Relaxed structures: Fm-3m Pt(111) on Pna21 BeSiN2(100)

4 cells of Pt(111) on 1 of BeSiN2(100), with [1-21] along [001]; the film is strained by +3.1% and −3.1% in the plane and +0.1% along its normal. The learned potential PET-MAD placed the film on the substrate, for up to three pairs of terminations. DFT then relaxed up to 6 Å on each side of the interface, with the rest of the substrate held and the rest of the film rigid, and the same atoms of each slab alone.

The interface (14 Be, 28 N, 24 Pt and 14 Si atoms), relaxed in r2SCAN+rVV10:
80
Lattice="4.6722 0 0 0 5.7387 0 0 0 43.2" pbc="T T F"
N 0.602 2.176 7.081
N 0.629 5.062 7.056
Si 2.223 2.17 7.289
Be 2.174 5.041 7.278
Be 0.018 0.682 7.699
N 2.963 3.613 7.718
N 2.925 0.734 7.85
Si 0.049 3.678 7.756
Si 2.331 0.709 9.536
N 0.558 3.598 9.485
N 0.606 0.715 9.566
Be 2.303 3.599 9.596
N 2.906 2.142 10.329
Be 0.014 2.16 10.312
Si 0.022 5.018 10.33
N 2.938 5.03 10.306
N 0.59 2.169 12.005
Si 2.339 2.152 11.976
N 0.564 5.003 11.976
Be 2.338 5.02 11.988
Be 0.002 0.719 12.809
N 2.9 0.735 12.821
Si 0.003 3.587 12.82
N 2.926 3.57 12.792
N 0.59 0.701 14.489
Si 2.339 0.718 14.461
N 0.564 3.605 14.461
Be 2.338 3.588 14.473
N 2.9 2.134 15.305
Be 0.002 2.151 15.293
Si 0.003 5.021 15.305
N 2.926 5.038 15.277
Si 2.339 2.152 16.946
N 0.564 5.003 16.945
N 0.59 2.169 16.974
Be 2.338 5.02 16.958
Be 0.002 0.719 17.778
N 2.9 0.735 17.79
Si 0.003 3.587 17.79
N 2.926 3.57 17.762
Si 2.342 0.722 19.435
N 0.569 3.6 19.426
Be 2.339 3.586 19.445
N 0.59 0.71 19.459
N 2.932 5.033 20.235
N 2.901 2.139 20.288
Be 4.666 2.165 20.257
Si 0.004 5.017 20.253
Si 2.342 2.129 21.95
N 0.595 5.022 21.88
Be 2.339 5.045 21.941
N 0.602 2.202 21.961
Be 4.617 0.719 22.598
N 2.951 0.705 22.69
N 2.952 3.59 22.682
Si 0.028 3.647 22.828
Pt 2.743 0.639 24.758
Pt 2.717 3.514 24.804
Pt 0.398 4.912 24.836
Pt 0.403 2.062 24.865
Pt 4.376 0.653 27.112
Pt 2.054 2.096 27.111
Pt 4.38 3.524 27.148
Pt 2.052 4.968 27.098
Pt 1.302 0.666 29.366
Pt 3.637 2.102 29.381
Pt 1.309 3.54 29.384
Pt 3.638 4.976 29.373
Pt 2.876 0.67 31.617
Pt 0.539 2.105 31.617
Pt 2.876 3.54 31.617
Pt 0.539 4.974 31.617
Pt 4.474 0.672 33.863
Pt 2.138 2.107 33.863
Pt 4.474 3.542 33.863
Pt 2.138 4.977 33.863
Pt 1.4 0.676 36.145
Pt 3.736 2.111 36.145
Pt 1.4 3.546 36.145
Pt 3.736 4.98 36.145

The slab of Pna21 BeSiN2(100) alone (14 Be, 28 N and 14 Si atoms), relaxed in r2SCAN+rVV10:
56
Lattice="4.6722 0 0 0 5.7387 0 0 0 28.8" pbc="T T F"
N 0.602 2.176 6.6
N 0.629 5.062 6.574
Si 2.223 2.17 6.808
Be 2.174 5.041 6.796
Be 0.018 0.682 7.217
N 2.963 3.613 7.237
Si 0.049 3.678 7.275
N 2.925 0.734 7.368
N 0.558 3.598 9.004
N 0.606 0.715 9.085
Si 2.331 0.709 9.054
Be 2.303 3.599 9.114
N 2.906 2.142 9.847
Be 0.014 2.16 9.831
Si 0.022 5.018 9.849
N 2.938 5.03 9.824
N 0.59 2.169 11.523
Si 2.339 2.152 11.495
N 0.564 5.003 11.495
Be 2.338 5.02 11.507
Be 0.002 0.719 12.327
N 2.9 0.735 12.339
Si 0.003 3.587 12.339
N 2.926 3.57 12.311
N 0.59 0.701 14.008
Si 2.339 0.718 13.98
N 0.564 3.605 13.979
Be 2.338 3.588 13.991
N 2.9 2.134 14.824
Be 0.002 2.151 14.812
Si 0.003 5.021 14.824
N 2.926 5.038 14.795
N 0.59 2.169 16.492
Si 2.339 2.152 16.465
N 0.564 5.003 16.464
Be 2.338 5.02 16.476
Be 0.002 0.719 17.297
N 2.9 0.735 17.309
Si 0.003 3.587 17.308
N 2.926 3.57 17.28
N 0.597 0.709 18.984
Si 2.357 0.723 18.964
N 0.568 3.596 18.956
Be 2.349 3.578 18.978
Be 4.64 2.142 19.723
N 2.938 5.024 19.729
N 2.892 2.143 19.806
Si 4.667 5.026 19.758
N 0.595 5.006 21.444
Si 2.387 2.065 21.543
N 0.625 2.134 21.555
Be 2.365 5.055 21.578
Be 4.518 0.697 22.026
Si 4.563 3.575 22.01
N 2.971 0.679 22.236
N 2.942 3.565 22.212

The strained slab of Fm-3m Pt(111) alone (24 Pt atoms), relaxed in r2SCAN+rVV10:
24
Lattice="4.6722 0 0 0 5.7387 0 0 0 25.6" pbc="T T F"
Pt 2.769 0.67 7.187
Pt 0.433 2.105 7.186
Pt 2.769 3.539 7.186
Pt 0.433 4.974 7.186
Pt 4.388 0.668 9.458
Pt 2.051 2.102 9.459
Pt 4.387 3.537 9.459
Pt 2.051 4.972 9.458
Pt 1.317 0.666 11.692
Pt 3.653 2.1 11.693
Pt 1.317 3.535 11.692
Pt 3.653 4.97 11.692
Pt 2.921 0.665 13.924
Pt 0.585 2.1 13.924
Pt 2.921 3.534 13.924
Pt 0.585 4.969 13.924
Pt 4.519 0.667 16.17
Pt 2.183 2.102 16.17
Pt 4.519 3.537 16.17
Pt 2.183 4.971 16.17
Pt 1.445 0.671 18.452
Pt 3.781 2.106 18.452
Pt 1.445 3.54 18.452
Pt 3.781 4.975 18.452
